Relaxed structures from a DFT study of the aqueous cleavage of the Al-O bond of Al(OH)2(H2O)-OAl(OH)2(H2O) (a cluster model of Al2O3) by acetic acid; 3 further explicit waters

They can include metastable forms and fragments. Learned potentials proposed many of the starting structures.

The reactants' complex (2 Al, 2 C, 18 H and 12 O atoms, singlet), relaxed in B3LYP-D4 in a continuum of water:
34
pbc="F F F"
O -0.44 2.832 1.255
Al -0.952 2.325 -0.357
O -0.604 3.43 -1.67
O -2.626 1.802 -0.478
O 0.035 0.831 -0.572
Al 0.462 -0.025 -2.098
O -0.801 -1.343 -2.26
O 0.23 1.115 -3.386
O 2.013 -0.791 -2.037
O 0.978 -0.257 1.613
C 1.035 0.206 2.763
C 1.657 -0.549 3.899
O 0.574 1.387 3.072
O -0.252 -3.482 -0.887
O -3.178 -0.493 -1.71
O 1.958 -2.453 0.327
H -0.873 3.584 1.682
H 0.211 3.948 -1.62
H -3.318 2.47 -0.57
H 0.164 1.922 2.277
H -0.622 -2.208 -1.759
H -0.024 2.007 -3.087
H 2.158 -1.418 -1.305
H -1.762 -1.055 -2.072
H 0.383 0.44 0.283
H 0.979 -0.547 4.765
H 1.894 -1.576 3.598
H 2.58 -0.03 4.202
H 0.008 -4.233 -1.442
H 0.573 -3.206 -0.412
H -3.688 -0.292 -2.51
H -3.011 0.391 -1.268
H 1.672 -1.734 0.94
H 2.584 -3 0.823

The products' complex (2 Al, 2 C, 18 H and 12 O atoms, singlet), relaxed in B3LYP-D4 in a continuum of water:
34
pbc="F F F"
O -1.341 -3.256 -1.048
Al -1.993 -1.723 -1.597
O -0.506 -0.738 -1.971
O -2.985 -1.958 -3.01
O -2.76 -0.741 -0.342
Al -0.61 2.206 0.232
O -0.59 1.751 -1.462
O -1.514 3.629 0.64
O -1.261 0.729 1.052
O 2.36 0.791 0.877
C 2.173 2.009 1.013
C 3.292 2.95 1.368
O 1.01 2.573 0.875
O 0.455 -0.788 2.246
O 0.551 -3.122 0.802
O 1.775 -1.332 -0.897
H -1.899 -4.044 -1.09
H 0.394 -1.014 -1.58
H -3.598 -1.024 0.048
H -3.552 -1.23 -3.297
H -0.349 2.389 -2.146
H -2.44 3.682 0.367
H -1.915 0.129 0.513
H -0.621 0.109 1.549
H 1.511 -2.037 -0.26
H 3.399 3.698 0.567
H 4.236 2.41 1.505
H 3.031 3.495 2.288
H 1.232 -0.328 1.866
H 0.454 -1.672 1.806
H 0.844 -3.994 1.105
H -0.192 -3.274 0.15
H 1.964 -0.551 -0.334
H -0.557 0.278 -1.834

An intermediate (2 Al, 2 C, 18 H and 12 O atoms, singlet), relaxed in B3LYP-D4 in a continuum of water:
34
pbc="F F F"
O -2.467 -0.417 -0.85
Al -1.281 -1.571 -1.479
O -1.363 -1.589 -3.217
O -1.357 -3.136 -0.659
O 0.316 -0.973 -0.877
Al 1.133 -0.922 0.765
O 2.622 -1.721 1.258
O 0.043 -0.014 1.958
O 0.201 -2.56 1.278
O 1.348 1.279 -1.676
C 2.018 1.503 -0.638
C 2.834 2.759 -0.503
O 2.032 0.7 0.365
O -0.401 2.532 1.572
O -1.359 2.1 -0.933
O -2.489 -0.638 1.845
H -3.344 -0.399 -1.259
H -0.855 -2.256 -3.697
H -0.916 -0.332 2.007
H -2.22 -3.539 -0.49
H 3.421 -1.183 1.188
H -0.025 0.989 1.848
H 0.803 -3.282 1.519
H -0.462 -2.925 0.594
H 0.637 -0.156 -1.369
H 2.346 3.411 0.241
H 3.836 2.518 -0.119
H 2.906 3.294 -1.457
H 0.396 3.077 1.479
H -0.769 2.45 0.65
H -1.798 1.214 -0.893
H -0.507 1.918 -1.372
H -2.705 -1.557 2.065
H -2.575 -0.577 0.855

A reactant or product on its own (2 Al, 8 H and 7 O atoms, singlet), relaxed in B3LYP-D4 in a continuum of water:
17
pbc="F F F"
O 0.049 1.513 2.774
Al 0.644 0.962 1.247
O 1.9 2.035 0.735
O 1.195 -0.788 1.272
O -0.693 0.722 0.037
Al -0.977 -0.508 -1.306
O -2.682 -0.808 -1.462
O -0.432 0.077 -2.851
O -0.001 -1.826 -0.615
H -0.659 1.019 3.208
H 2.317 1.891 -0.125
H 0.782 -1.362 0.474
H 2.133 -1.009 1.392
H -3.151 -1.209 -0.719
H 0.498 0.324 -2.942
H -1.387 1.401 0.088
H 0.463 -2.435 -1.207
